Relaxed crystal structures

V8GaC4 (P63/mmc), relaxed in r2SCAN:
{"group": "P6_3/mmc", "cell": {"a": 2.883, "c": 39.9}, "sites": [["V", "4f", "1/3", "2/3", 0.0278], ["V", "4f", "1/3", "2/3", 0.585], ["V", "4f", "1/3", "2/3", 0.1407], ["V", "4f", "1/3", "2/3", 0.6974], ["Ga", "2c", "1/3", "2/3", 0.25], ["C", "4e", 0, 0, 0.0564], ["C", "4e", 0, 0, 0.169]]}

V12Ga3C8 (P63/mcm), relaxed in r2SCAN:
{"group": "P6_3/mcm", "cell": {"a": 5.059, "c": 22.308}, "sites": [["V", "4e", 0, 0, 0.1536], ["V", "8h", "1/3", "2/3", 0.1574], ["V", "12k", 0.3565, 0, 0.0553], ["Ga", "6g", 0.3278, 0, 0.25], ["C", "4d", "1/3", "2/3", 0], ["C", "12k", 0.6674, 0, 0.1076]]}
